Relaxed structures from a DFT study of interstitial H near the interface of amorphous Al2O3 on amorphous SiO2

They can include metastable forms and reference structures, such as a clean host or a free molecule. Learned potentials proposed many of the starting structures, and made any amorphous part.

A periodic cell (Al52HO148Si35, net moment 1 μB), relaxed in r2SCAN:
236
Lattice="11 0 0 0 11 0 0 0 24.3453" pbc="T T T"
Al 5.433 1.075 0.078
Al 2.484 2.869 0.061
O 0.939 2.027 0.215
O 3.943 8.965 0.208
O 3.048 6.131 0.334
Si 7.039 7.507 0.274
O 4.124 2.209 0.4
Si 8.815 5.243 0.421
Al 5.936 4.887 0.596
O 2.176 10.618 0.627
Al 10.495 2.91 0.792
Al 0.48 0.398 0.856
O 7.589 4.41 1.147
O 9.681 1.413 1.224
O 6.003 6.609 1.222
Al 9.852 7.793 1.191
O 8.097 8.359 1.223
Al 3.691 10.268 1.526
O 1.825 8.142 1.562
H 5.838 9.086 1.55
O 5.103 0.315 1.707
O 2.577 3.526 1.736
O 9.478 6.098 1.658
Al 2.374 6.468 1.884
Al 4.16 2.925 2.12
O 5.378 4.144 2.074
O 10.867 3.573 2.382
Al 8.546 1.262 2.554
O 10.521 8.523 2.583
O 0.518 10.896 2.591
O 1.169 5.575 2.802
Al 7.436 9.108 2.83
O 7.496 10.858 2.755
Al 1.225 9.247 2.859
O 7.112 2.296 3.02
Al 7.111 4.139 2.994
Al 10.307 5.197 2.957
Al 5.39 6.757 2.966
Al 1.504 3.719 3.134
O 3.052 9.947 3.128
Al 5.931 0.911 3.243
O 3.627 6.545 3.215
O 5.871 8.409 3.193
O 4.415 2.033 3.624
O 8.741 4.437 3.674
O 1.626 2.041 3.908
O 6.326 5.585 3.949
Al 0.292 0.928 3.995
O 9.56 1.384 4.002
O 8.431 8.418 4.085
O 10.216 6.268 4.336
Al 10.214 8.002 4.329
O 2.717 4.13 4.403
O 0.991 8.579 4.495
Al 3.858 10.321 4.651
O 5.548 10.867 4.653
Al 3.021 5.798 4.786
Al 3.132 2.388 4.967
Al 9.139 5.196 5.335
Al 9.37 2.366 5.466
O 10.849 3.283 5.453
O 0.234 10.918 5.496
O 2.983 0.561 5.582
O 3.563 8.836 5.59
O 4.397 5.731 5.827
Al 6.219 5.951 5.774
Al 7.889 8.224 5.787
O 8.004 6.401 5.979
Al 1.877 8.36 5.96
O 8.352 3.67 6.059
O 1.987 6.622 6.13
O 7.971 10.045 6.105
Al 6.503 0.048 6.206
O 6.11 7.738 6.187
O 9.85 8.351 6.192
Al 9.691 10.418 6.469
Al 1.605 0.172 6.598
O 6.561 1.693 6.569
O 3.512 2.995 6.667
O 10.291 5.483 6.733
O 9.46 1.224 6.786
Al 4.725 8.551 6.877
Al 10.977 3.932 7.045
O 6.092 4.619 7.041
Al 7.096 3.187 7.162
O 5.591 10.026 7.25
Al 4.329 4.569 7.27
O 1.696 9.529 7.348
Al 9.818 6.921 7.618
O 1.269 1.47 7.716
O 1.546 4.253 7.692
Al 1.838 5.967 7.846
O 10.137 10.47 8.208
Al 2.518 2.823 8.251
O 3.54 5.886 8.345
Al 10.506 1.312 8.355
O 10.126 3.113 8.393
O 0.458 6.978 8.467
O 8.76 8.122 8.529
O 3.997 8.758 8.514
O 8.703 5.696 8.755
O 7.351 3.294 8.964
O 4.248 3.614 8.969
Al 2.429 9.39 9.013
Al 5.713 9.618 8.992
Al 8.938 9.711 9.246
O 7.327 10.401 9.317
Al 8.973 4.05 9.356
Al 7.737 7.002 9.418
O 6.218 7.932 9.638
O 5.059 0.126 9.713
Al 5.82 3.649 9.842
O 1.92 2.738 9.94
O 2.428 10.866 9.964
Al 3.71 5.347 10.139
O 10.833 1.033 10.193
O 1.753 5.464 10.182
Al 0.677 6.889 10.247
O 1.895 8.22 10.309
O 5.611 5.292 10.402
Al 6.672 0.65 10.517
Al 1.585 1.246 10.815
O 8.294 1.237 10.932
O 9.781 4.161 10.902
O 9.511 9.873 10.861
O 5.912 2.405 11.114
O 4.003 6.878 11.129
Al 4.029 10.832 11.104
Si 9.649 0.422 11.224
O 7.777 6.748 11.152
Al 5.858 6.974 11.239
O 10.317 7.261 11.194
Al 1.511 3.963 11.278
Si 2.93 7.992 11.627
O 3.322 4.152 11.683
O 3.685 9.335 11.885
O 5.819 10.907 11.942
O 3.099 1.002 12.047
O 0.944 2.369 12.199
O 7.594 3.978 12.246
Si 9.053 7.079 12.162
Si 9.175 4.292 12.401
Si 6.438 2.955 12.609
O 0.907 4.955 12.614
O 10.183 0.63 12.737
O 1.997 7.38 12.775
O 6.013 7.751 12.816
O 9.261 5.755 13.061
O 8.58 8.249 13.168
Si 10.793 2.018 13.328
O 5.311 3.858 13.34
Si 3.706 4.021 13.28
O 9.735 3.203 13.423
Si 6.09 0.234 13.506
O 6.856 1.68 13.518
Si 1.655 5.984 13.571
Si 3.234 1.102 13.684
Si 7.083 8.401 13.827
O 3.106 2.685 14.005
O 3.088 5.311 14.042
O 6.881 10.006 14.146
O 4.642 0.493 14.179
O 2.104 0.183 14.374
O 0.718 6.408 14.792
O 0.188 1.765 14.868
O 7.048 7.711 15.292
Si 1.071 0.604 15.554
O 0.191 10.38 16.093
Si 0.035 6.476 16.233
O 9.826 5.413 16.433
O 10.431 7.955 16.497
O 1.931 1.207 16.762
Si 6.878 7.78 16.892
Si 10.718 9.35 17.249
O 1.171 6.144 17.318
O 5.435 7.152 17.28
O 7.072 9.356 17.375
O 8.178 1.126 17.591
O 7.856 6.696 17.593
O 1.64 3.581 17.744
Si 8.885 5.471 17.758
O 3.154 8.068 17.835
O 8.247 3.96 17.927
Si 1.885 2.043 18.124
O 9.451 9.916 18.056
Si 7.973 10.538 18.101
Si 1.88 5.084 18.288
O 3.457 5.483 18.282
Si 4.22 6.931 18.291
O 0.803 9.125 18.407
Si 8.063 2.472 18.564
O 3.3 1.907 18.902
Si 2.296 8.905 18.905
O 9.794 5.957 19.017
O 0.779 1.348 19.124
O 3.006 10.326 19.082
O 6.573 2.277 19.203
O 7.33 10.765 19.589
O 1.16 5.127 19.747
O 9.116 2.357 19.823
O 4.679 7.17 19.844
Si 3.421 0.633 19.901
Si 6.414 0.983 20.182
Si 10.711 5.614 20.307
O 2.318 8.077 20.3
O 4.919 0.465 20.365
Si 0.825 1.183 20.757
O 2.374 0.854 21.142
O 9.764 4.581 21.119
Si 3.649 7.529 21.058
Si 9.749 2.994 21.188
O 10.834 0.094 21.408
O 0.31 2.584 21.353
O 0.035 6.72 21.404
O 6.795 1.47 21.649
O 4.287 8.75 21.918
O 3.373 6.275 22.013
O 9.878 8.843 22.105
O 8.969 2.498 22.514
Si 0.011 7.783 22.589
Si 10.016 10.357 22.607
O 1.482 8.411 22.844
O 8.538 10.955 22.85
Si 7.833 1.403 22.859
O 2.553 4.036 23.173
Si 3.49 5.334 23.328
Si 4.966 9.25 23.268
O 5.189 10.814 23.296
O 5.053 4.888 23.508
O 6.316 8.372 23.505
O 7.924 6.322 23.899
O 10.758 10.321 24.049
O 10.534 7.29 24.053
O 7.021 1.72 24.22
O 9.892 4.242 24.208
Al 2.122 8.918 24.323

A periodic cell (Al52HO148Si35, net moment 1 μB), relaxed in r2SCAN:
236
Lattice="11 0 0 0 11 0 0 0 24.3453" pbc="T T T"
Al 5.341 0.95 0.144
Al 2.546 2.938 0.132
Al 2.341 8.341 0.065
Si 7.126 7.39 0.241
O 1.077 1.987 0.342
O 2.619 6.397 0.308
Si 8.947 5.161 0.42
O 4.154 8.646 0.356
O 4.088 2.145 0.524
Al 6.066 4.741 0.514
O 2.388 10.293 0.602
Al 0.91 0.236 0.746
Al 10.541 2.819 0.846
O 7.708 4.34 1.148
O 6.041 6.481 1.111
O 9.452 1.558 1.176
Al 9.847 7.779 1.254
O 8.076 8.278 1.262
Al 3.816 9.962 1.626
O 5.126 0.146 1.746
O 9.595 6.041 1.66
O 2.639 3.714 1.764
O 1.858 8.066 1.777
O 5.452 4.097 2.02
Al 2.311 6.378 2.05
Al 4.175 2.955 2.186
O 10.937 3.555 2.403
O 0.61 10.908 2.502
Al 8.504 1.263 2.554
O 10.485 8.573 2.626
Al 7.386 9.082 2.825
O 7.492 10.827 2.77
Al 5.419 6.733 2.871
O 5.78 8.427 2.897
Al 1.23 9.25 2.921
Al 7.137 4.1 2.988
Al 10.313 5.136 3.032
O 7.078 2.264 3.087
O 1.184 5.534 3.072
Al 1.533 3.682 3.212
O 3.678 6.439 3.207
O 3.05 9.905 3.21
Al 5.921 0.847 3.252
O 4.424 1.989 3.633
O 8.756 4.369 3.706
Al 0.308 0.904 3.928
O 1.662 2.002 3.915
O 6.351 5.592 3.913
O 9.585 1.37 3.967
O 8.349 8.391 4.101
O 10.122 6.285 4.337
Al 10.166 8.012 4.348
O 2.804 4.057 4.433
O 0.952 8.561 4.54
Al 3.858 10.288 4.709
O 5.549 10.821 4.681
Al 3.014 5.749 4.797
Al 3.172 2.336 5.005
Al 9.394 2.387 5.409
O 10.866 3.327 5.413
Al 9.105 5.2 5.364
O 0.24 10.913 5.456
O 3 0.54 5.628
O 3.542 8.803 5.636
O 4.393 5.715 5.836
Al 6.201 5.944 5.755
Al 7.863 8.224 5.814
O 7.975 6.395 6.018
Al 1.855 8.328 5.989
O 8.364 3.655 6.077
O 1.979 6.586 6.139
O 7.961 10.05 6.122
Al 6.489 0.037 6.234
O 6.082 7.738 6.16
O 9.817 8.355 6.193
Al 9.681 10.44 6.445
Al 1.586 0.159 6.595
O 6.537 1.678 6.614
O 9.485 1.247 6.74
O 3.525 2.965 6.704
O 10.283 5.488 6.736
Al 4.711 8.521 6.91
Al 10.974 3.936 7.029
O 6.092 4.603 7.032
Al 7.099 3.174 7.168
Al 4.333 4.556 7.283
O 5.58 10.001 7.267
O 1.668 9.521 7.364
Al 9.807 6.922 7.625
O 1.258 1.462 7.712
O 1.543 4.239 7.69
Al 1.837 5.95 7.862
O 10.107 10.49 8.189
Al 10.497 1.322 8.34
Al 2.509 2.809 8.262
O 3.543 5.888 8.348
O 10.123 3.119 8.382
O 0.457 6.98 8.462
O 8.74 8.127 8.521
O 3.977 8.758 8.542
O 8.706 5.703 8.763
O 7.352 3.301 8.971
O 4.243 3.627 8.993
Al 2.409 9.395 9.028
Al 5.689 9.622 9.011
Al 8.914 9.722 9.228
O 7.303 10.407 9.326
Al 8.976 4.054 9.355
Al 7.725 7.004 9.416
O 6.204 7.931 9.637
O 5.033 0.131 9.729
Al 5.824 3.659 9.849
O 1.914 2.731 9.952
O 2.408 10.866 9.986
Al 3.71 5.341 10.143
O 10.817 1.044 10.185
O 1.746 5.459 10.169
Al 0.674 6.886 10.24
O 1.885 8.217 10.32
O 5.611 5.3 10.41
Al 6.65 0.66 10.523
Al 1.562 1.245 10.832
O 9.503 9.878 10.837
O 8.276 1.24 10.931
O 9.777 4.157 10.904
O 5.9 2.419 11.123
O 7.769 6.748 11.148
O 3.993 6.872 11.144
Al 4.009 10.837 11.126
Si 9.633 0.424 11.21
Al 5.851 6.98 11.242
O 10.31 7.256 11.174
Al 1.498 3.963 11.282
Si 2.92 7.989 11.637
O 3.305 4.158 11.695
O 3.68 9.329 11.894
O 5.799 10.927 11.954
O 3.069 0.985 12.088
Si 9.052 7.084 12.144
O 0.926 2.37 12.213
O 7.585 3.993 12.249
Si 9.169 4.298 12.403
Si 6.424 2.977 12.615
O 0.887 4.966 12.606
O 10.163 0.625 12.724
O 1.98 7.387 12.787
O 6.023 7.778 12.807
O 9.254 5.765 13.055
O 8.598 8.28 13.124
Si 10.767 2.007 13.332
O 5.297 3.884 13.344
Si 3.69 4.036 13.292
O 9.722 3.206 13.428
Si 6.087 0.256 13.513
O 6.847 1.705 13.525
Si 1.622 5.992 13.577
Si 3.23 1.112 13.722
Si 7.11 8.432 13.797
O 3.102 2.698 14.022
O 3.053 5.319 14.056
O 6.899 10.031 14.133
O 4.647 0.507 14.201
O 2.124 0.216 14.474
O 0.66 6.415 14.784
O 0.131 1.727 14.874
O 7.13 7.736 15.256
Si 1.055 0.637 15.62
Si 10.976 6.527 16.224
O 0.263 10.373 16.197
O 9.795 5.441 16.469
O 10.338 7.999 16.469
O 1.828 1.336 16.829
Si 6.891 7.847 16.841
O 5.389 7.314 17.137
O 1.146 6.288 17.303
Si 10.7 9.335 17.302
O 7.111 9.415 17.324
O 8.172 1.183 17.638
O 7.775 6.716 17.595
O 1.791 3.764 17.704
Si 8.84 5.523 17.787
O 3.227 8.385 17.902
O 8.207 4.013 17.999
Si 1.9 2.229 18.148
O 9.461 9.975 18.097
Si 7.977 10.584 18.109
Si 4.25 7.168 18.239
Si 1.885 5.264 18.285
O 3.434 5.752 18.307
O 0.725 8.952 18.48
Si 8.017 2.514 18.626
O 3.324 1.948 18.866
O 9.755 6.077 19.014
Si 2.22 8.956 19.029
O 0.765 1.756 19.231
O 6.524 2.277 19.251
O 2.595 10.465 19.387
O 7.29 10.761 19.58
O 1.119 5.226 19.727
O 4.846 7.349 19.755
O 9.051 2.414 19.898
Si 3.334 0.76 19.971
Si 6.337 0.943 20.18
O 4.84 0.377 20.264
Si 10.675 5.734 20.304
O 2.406 7.976 20.315
Si 0.808 1.418 20.834
Si 3.791 7.452 20.992
O 9.719 4.698 21.091
O 2.394 1.26 21.225
O 10.974 0.121 21.283
Si 9.578 3.13 21.27
O 10.995 6.82 21.422
O 0.083 2.622 21.626
O 6.627 1.351 21.688
O 3.639 6.048 21.77
O 4.319 8.557 22.038
O 9.931 8.981 22.127
Si 4.042 4.567 22.337
O 8.57 2.831 22.495
Si 10.116 10.522 22.54
Si 0.029 7.89 22.62
O 8.675 0.217 22.727
Si 7.715 1.501 22.856
O 1.54 8.383 22.898
O 2.736 4.066 23.197
O 5.322 4.656 23.344
Si 5.024 9.101 23.355
O 5.089 10.677 23.374
O 6.462 8.354 23.518
O 8.055 6.237 23.886
H 2.525 5.675 24.009
O 10.85 10.55 23.959
O 10.529 7.414 24.087
O 6.879 1.678 24.223
O 10.067 4.197 24.216

A periodic cell (Al52HO148Si35, net moment 1 μB), relaxed in r2SCAN:
236
Lattice="11 0 0 0 11 0 0 0 24.3453" pbc="T T T"
Al 2.343 8.474 0.042
Al 5.291 0.926 0.143
Al 2.476 2.917 0.135
Al 6.38 3.799 0.14
H 5.139 5.812 0.148
O 2.661 6.413 0.177
Si 7.145 7.35 0.259
O 4.18 8.688 0.32
O 1.03 1.962 0.374
O 4.039 2.123 0.432
Si 9.001 5.173 0.413
O 2.428 10.327 0.612
Al 0.914 0.228 0.776
Al 10.503 2.829 0.854
O 9.38 1.584 1.168
O 7.867 4.252 1.163
O 6.064 6.556 1.164
Al 9.841 7.787 1.262
O 8.084 8.314 1.25
O 9.607 6.059 1.672
O 1.894 8.085 1.734
Al 3.861 9.928 1.672
O 5.12 0.181 1.754
O 2.67 3.702 1.754
O 5.622 3.851 1.799
Al 2.333 6.385 1.951
Al 4.208 2.941 2.131
O 10.932 3.541 2.417
O 0.623 10.893 2.518
Al 8.521 1.258 2.6
O 10.511 8.56 2.633
Al 5.435 6.767 2.833
Al 7.381 9.088 2.815
O 7.488 10.833 2.773
Al 7.158 4.108 2.921
O 5.745 8.488 2.932
Al 1.241 9.228 2.926
Al 10.321 5.143 3.023
O 1.196 5.546 2.972
O 3.684 6.432 3.14
O 7.127 2.259 3.171
Al 1.543 3.691 3.185
O 3.055 9.898 3.228
Al 5.935 0.881 3.281
O 4.43 2.025 3.621
O 8.759 4.397 3.71
Al 0.339 0.897 3.946
O 1.677 2.009 3.899
O 6.3 5.55 3.853
O 9.621 1.356 3.981
O 8.355 8.379 4.08
Al 10.177 7.997 4.348
O 2.775 4.083 4.431
O 10.178 6.271 4.353
O 0.963 8.558 4.547
Al 3.866 10.294 4.726
O 5.547 10.848 4.695
Al 3.016 5.774 4.758
Al 3.17 2.359 4.992
Al 9.402 2.382 5.416
O 10.874 3.32 5.428
Al 9.118 5.192 5.356
O 0.256 10.907 5.471
O 3.001 0.554 5.628
O 3.548 8.809 5.648
Al 6.195 5.93 5.706
O 4.385 5.732 5.811
Al 7.859 8.214 5.791
O 7.963 6.381 5.96
Al 1.862 8.336 5.997
O 8.375 3.649 6.085
O 1.977 6.593 6.127
O 6.083 7.728 6.142
O 7.968 10.044 6.106
Al 6.5 0.035 6.244
O 9.812 8.344 6.193
Al 9.687 10.434 6.45
Al 1.598 0.165 6.609
O 6.539 1.67 6.644
O 9.488 1.239 6.745
O 3.519 2.983 6.693
O 10.273 5.49 6.75
Al 4.721 8.507 6.916
Al 10.97 3.939 7.039
O 6.083 4.602 6.997
Al 7.095 3.18 7.162
Al 4.328 4.573 7.263
O 5.598 9.984 7.27
O 1.674 9.524 7.373
Al 9.812 6.931 7.633
O 1.261 1.469 7.72
O 1.538 4.25 7.697
Al 1.834 5.961 7.847
O 10.112 10.487 8.196
Al 10.498 1.323 8.343
Al 2.511 2.824 8.259
O 3.54 5.902 8.337
O 10.119 3.118 8.389
O 0.459 6.988 8.468
O 8.748 8.133 8.536
O 3.982 8.761 8.547
O 8.696 5.713 8.762
O 7.343 3.317 8.967
O 4.241 3.644 8.985
Al 2.414 9.394 9.035
Al 5.694 9.625 9.015
Al 8.92 9.727 9.241
Al 8.967 4.062 9.349
O 7.308 10.412 9.332
Al 7.728 7.014 9.427
O 6.206 7.938 9.646
O 5.037 0.136 9.727
Al 5.817 3.668 9.848
O 1.92 2.743 9.949
O 2.411 10.871 9.984
Al 3.708 5.355 10.136
O 10.818 1.047 10.189
O 1.749 5.47 10.178
Al 0.67 6.893 10.25
O 1.881 8.225 10.333
O 5.608 5.31 10.41
Al 6.653 0.666 10.525
Al 1.566 1.256 10.823
O 8.278 1.249 10.94
O 9.764 4.177 10.899
O 9.501 9.886 10.855
O 5.897 2.423 11.121
O 3.99 6.882 11.145
Al 4.009 10.842 11.121
Si 9.636 0.434 11.221
O 7.769 6.766 11.161
Al 5.848 6.986 11.249
O 10.311 7.27 11.197
Al 1.507 3.976 11.284
Si 2.918 7.996 11.648
O 3.31 4.166 11.698
O 3.677 9.339 11.899
O 5.8 10.928 11.953
O 3.072 0.999 12.076
O 0.928 2.389 12.2
O 7.572 4.003 12.247
Si 9.047 7.094 12.166
Si 9.155 4.309 12.396
Si 6.42 2.978 12.615
O 0.892 4.976 12.615
O 10.175 0.641 12.733
O 1.988 7.395 12.806
O 6.009 7.772 12.824
O 9.25 5.768 13.064
O 8.578 8.265 13.175
Si 10.773 2.035 13.322
Si 3.689 4.038 13.294
O 9.709 3.213 13.415
O 5.295 3.881 13.352
Si 6.08 0.257 13.514
O 6.841 1.705 13.526
Si 1.629 5.997 13.591
Si 3.223 1.115 13.71
Si 7.08 8.425 13.829
O 3.096 2.699 14.019
O 3.059 5.319 14.065
O 6.883 10.031 14.145
O 4.635 0.507 14.197
O 2.103 0.213 14.439
O 0.677 6.412 14.811
O 0.164 1.795 14.864
O 7.043 7.747 15.301
Si 1.049 0.662 15.588
O 0.171 10.445 16.143
Si 10.979 6.539 16.243
O 9.774 5.478 16.484
O 10.373 8.026 16.475
O 1.872 1.312 16.797
Si 6.839 7.843 16.895
O 5.384 7.221 17.257
Si 10.665 9.4 17.268
O 1.107 6.259 17.354
O 7.023 9.425 17.365
O 7.801 6.77 17.634
O 8.133 1.201 17.651
O 1.561 3.694 17.763
Si 8.833 5.547 17.81
O 3.126 8.172 17.851
O 8.184 4.038 17.986
Si 1.804 2.158 18.15
O 9.394 9.973 18.069
Si 7.916 10.599 18.116
Si 1.811 5.19 18.315
O 3.392 5.575 18.285
Si 4.177 7.01 18.278
O 0.734 9.137 18.438
Si 8 2.547 18.625
O 3.211 2.019 18.947
Si 2.243 8.986 18.918
O 0.68 1.492 19.146
O 9.737 6.046 19.069
O 2.889 10.44 19.075
O 6.508 2.329 19.259
O 7.233 10.797 19.592
O 1.107 5.238 19.784
O 4.655 7.219 19.831
Si 3.318 0.727 19.922
O 9.04 2.459 19.894
Si 6.328 1.012 20.203
O 2.316 8.175 20.321
O 4.816 0.531 20.387
Si 10.66 5.728 20.364
Si 0.713 1.283 20.773
Si 3.626 7.551 21.046
O 2.262 0.935 21.158
O 9.718 4.692 21.18
Si 9.661 3.108 21.259
O 10.683 0.194 21.357
O 0.212 2.661 21.442
O 10.996 6.835 21.461
O 6.718 1.434 21.688
O 3.289 6.239 21.926
O 4.324 8.64 22.012
O 9.875 8.954 22.206
O 8.818 2.635 22.561
Si 0.038 7.909 22.654
Si 9.987 10.488 22.655
Si 7.748 1.48 22.898
O 1.542 8.471 22.873
O 8.5 0.066 22.98
O 2.485 4.064 23.223
Si 3.258 5.449 23.323
Si 5.098 9.092 23.331
O 5.282 10.664 23.359
O 6.475 8.258 23.472
O 4.806 5.127 23.845
O 8.155 6.281 23.901
O 10.829 10.538 24.011
O 10.639 7.435 24.145
O 6.786 1.862 24.22
O 10.152 4.235 24.207

A periodic cell (Al52HO148Si35, charge -1), relaxed in r2SCAN:
236
Lattice="11 0 0 0 11 0 0 0 24.3453" pbc="T T T"
Al 5.32 0.961 0.129
Al 2.567 3.032 0.106
Al 2.436 8.177 0.074
O 2.815 6.308 0.246
Si 7.105 7.373 0.24
O 1.123 2.014 0.376
Si 8.928 5.132 0.427
O 4.196 8.661 0.388
O 4.042 2.109 0.569
Al 6.046 4.714 0.588
O 2.385 10.262 0.623
Al 0.953 0.252 0.72
Al 10.572 2.815 0.836
O 9.476 1.558 1.177
O 7.709 4.312 1.183
O 6.077 6.466 1.177
Al 9.843 7.744 1.237
O 8.079 8.248 1.266
Al 3.826 9.987 1.594
O 5.152 0.147 1.748
O 9.601 6.012 1.659
O 1.852 7.933 1.747
O 2.681 3.781 1.798
Al 2.391 6.231 1.962
O 5.488 4.062 2.123
Al 4.183 2.938 2.191
O 10.961 3.559 2.398
Al 8.529 1.243 2.547
O 0.621 10.872 2.477
O 10.495 8.55 2.594
Al 7.409 9.064 2.817
Al 1.26 9.192 2.839
O 7.518 10.808 2.766
Al 5.449 6.722 2.902
Al 7.159 4.075 3.019
Al 10.349 5.135 3.031
O 5.815 8.41 2.972
O 7.118 2.236 3.131
O 1.228 5.524 3.103
Al 5.944 0.833 3.245
Al 1.548 3.666 3.222
O 3.714 6.39 3.192
O 3.071 9.857 3.183
O 4.433 1.965 3.643
O 8.792 4.343 3.727
Al 0.332 0.86 3.9
O 1.674 1.975 3.905
O 9.616 1.349 3.958
O 6.398 5.591 3.956
O 8.381 8.4 4.105
O 10.128 6.288 4.332
Al 10.189 8.016 4.322
O 2.798 4.028 4.474
O 0.965 8.569 4.501
Al 3.872 10.269 4.674
O 5.562 10.812 4.679
Al 3.007 5.736 4.757
Al 3.186 2.312 5
Al 9.411 2.394 5.376
O 10.888 3.324 5.406
Al 9.115 5.204 5.358
O 0.251 10.899 5.453
O 3.014 0.516 5.616
O 3.552 8.796 5.624
O 4.387 5.711 5.825
Al 6.208 5.943 5.765
Al 7.877 8.225 5.806
Al 1.86 8.33 5.95
O 8 6.402 6.048
O 8.38 3.653 6.086
O 1.975 6.59 6.112
O 7.968 10.046 6.131
Al 6.493 0.033 6.226
O 6.096 7.731 6.177
O 9.84 8.357 6.19
Al 9.693 10.44 6.428
Al 1.597 0.149 6.58
O 6.539 1.669 6.632
O 9.496 1.251 6.719
O 3.54 2.94 6.714
O 10.299 5.483 6.731
Al 4.714 8.52 6.9
Al 10.982 3.929 7.018
O 6.09 4.599 7.036
Al 7.105 3.171 7.16
Al 4.325 4.555 7.264
O 1.674 9.51 7.349
O 5.583 9.999 7.262
Al 9.803 6.928 7.595
O 1.266 1.451 7.704
O 1.551 4.237 7.682
Al 1.83 5.957 7.817
O 10.106 10.494 8.179
Al 10.499 1.32 8.317
Al 2.511 2.804 8.25
O 3.529 5.893 8.334
O 10.133 3.116 8.377
O 0.455 6.974 8.451
O 8.746 8.128 8.516
O 3.982 8.758 8.538
O 8.707 5.702 8.755
O 7.357 3.299 8.967
O 4.238 3.644 8.997
Al 2.407 9.385 9.01
Al 5.688 9.621 9
Al 8.913 9.724 9.213
Al 8.98 4.055 9.337
O 7.301 10.408 9.322
Al 7.73 7.004 9.405
O 6.208 7.932 9.629
O 5.029 0.13 9.719
Al 5.827 3.666 9.836
O 1.918 2.727 9.942
O 2.403 10.856 9.976
Al 3.705 5.338 10.121
O 10.812 1.043 10.173
O 1.743 5.453 10.179
Al 0.67 6.878 10.224
O 1.881 8.212 10.309
O 5.614 5.305 10.4
Al 6.645 0.661 10.513
Al 1.558 1.241 10.814
O 9.5 9.876 10.826
O 8.27 1.237 10.932
O 9.77 4.159 10.891
O 5.895 2.422 11.111
O 7.773 6.754 11.139
O 3.991 6.87 11.129
Al 4.002 10.83 11.113
Si 9.631 0.422 11.199
Al 5.849 6.982 11.225
O 10.317 7.256 11.178
Al 1.503 3.961 11.276
Si 2.914 7.982 11.624
O 3.307 4.156 11.691
O 3.671 9.324 11.887
O 5.792 10.927 11.943
O 3.066 0.984 12.073
Si 9.051 7.083 12.14
O 0.923 2.369 12.194
O 7.574 3.999 12.235
Si 9.159 4.298 12.386
Si 6.416 2.98 12.603
O 0.885 4.949 12.611
O 10.168 0.622 12.713
O 1.978 7.378 12.776
O 6.016 7.782 12.79
O 9.249 5.761 13.046
O 8.589 8.268 13.133
Si 10.764 2.011 13.312
O 5.294 3.886 13.341
Si 3.686 4.038 13.287
O 9.705 3.197 13.403
Si 6.081 0.257 13.501
O 6.838 1.707 13.514
Si 1.614 5.987 13.574
Si 3.224 1.111 13.707
Si 7.094 8.429 13.794
O 3.101 2.697 14.01
O 3.048 5.318 14.053
O 6.898 10.034 14.117
O 4.64 0.504 14.19
O 2.114 0.22 14.453
O 0.643 6.418 14.77
O 0.139 1.759 14.852
O 7.071 7.74 15.254
Si 1.048 0.656 15.599
O 0.222 10.404 16.144
Si 10.949 6.55 16.208
O 10.31 8.026 16.42
O 9.766 5.466 16.457
O 1.826 1.347 16.806
Si 6.85 7.863 16.846
O 5.365 7.321 17.18
O 1.109 6.325 17.293
O 7.067 9.442 17.296
Si 10.665 9.366 17.255
O 8.131 1.213 17.611
O 1.736 3.791 17.625
O 7.764 6.749 17.585
Si 8.817 5.546 17.783
O 3.183 8.375 17.878
O 8.174 4.037 17.978
O 9.42 10.002 18.04
Si 1.874 2.271 18.112
Si 7.938 10.611 18.078
Si 1.848 5.275 18.253
O 3.398 5.743 18.258
Si 4.2 7.166 18.262
O 0.695 9.007 18.424
Si 7.989 2.539 18.614
O 3.299 2.031 18.841
O 9.727 6.091 19.013
Si 2.192 9.019 18.978
O 0.734 1.804 19.186
O 6.503 2.3 19.249
O 2.592 10.546 19.223
O 7.263 10.779 19.551
O 1.078 5.213 19.683
O 4.729 7.336 19.79
Si 3.31 0.805 19.908
O 9.032 2.435 19.871
O 4.809 0.41 20.214
Si 6.312 0.957 20.167
Si 10.66 5.736 20.298
O 2.332 8.125 20.312
Si 0.778 1.431 20.785
Si 3.659 7.485 21.03
O 9.699 4.704 21.082
O 10.934 0.125 21.183
O 2.359 1.245 21.166
Si 9.554 3.135 21.258
O 10.993 6.828 21.399
O 0.051 2.612 21.608
O 6.607 1.323 21.679
O 3.317 6.086 21.728
O 4.29 8.618 22.011
O 9.979 8.991 22.118
O 8.532 2.83 22.467
Si 10.135 10.542 22.491
Si 0.046 7.873 22.622
O 8.681 0.217 22.692
Si 7.703 1.486 22.842
O 1.557 8.323 22.952
O 2.614 4.205 23.25
Si 3.706 5.488 23.262
Si 5.028 9.079 23.347
H 4.691 6.66 23.403
O 5.077 10.666 23.385
O 6.504 8.403 23.536
O 5.038 4.48 23.619
O 8.018 6.197 23.895
O 10.905 10.642 23.879
O 10.477 7.384 24.056
O 6.879 1.655 24.216
O 10.038 4.169 24.206
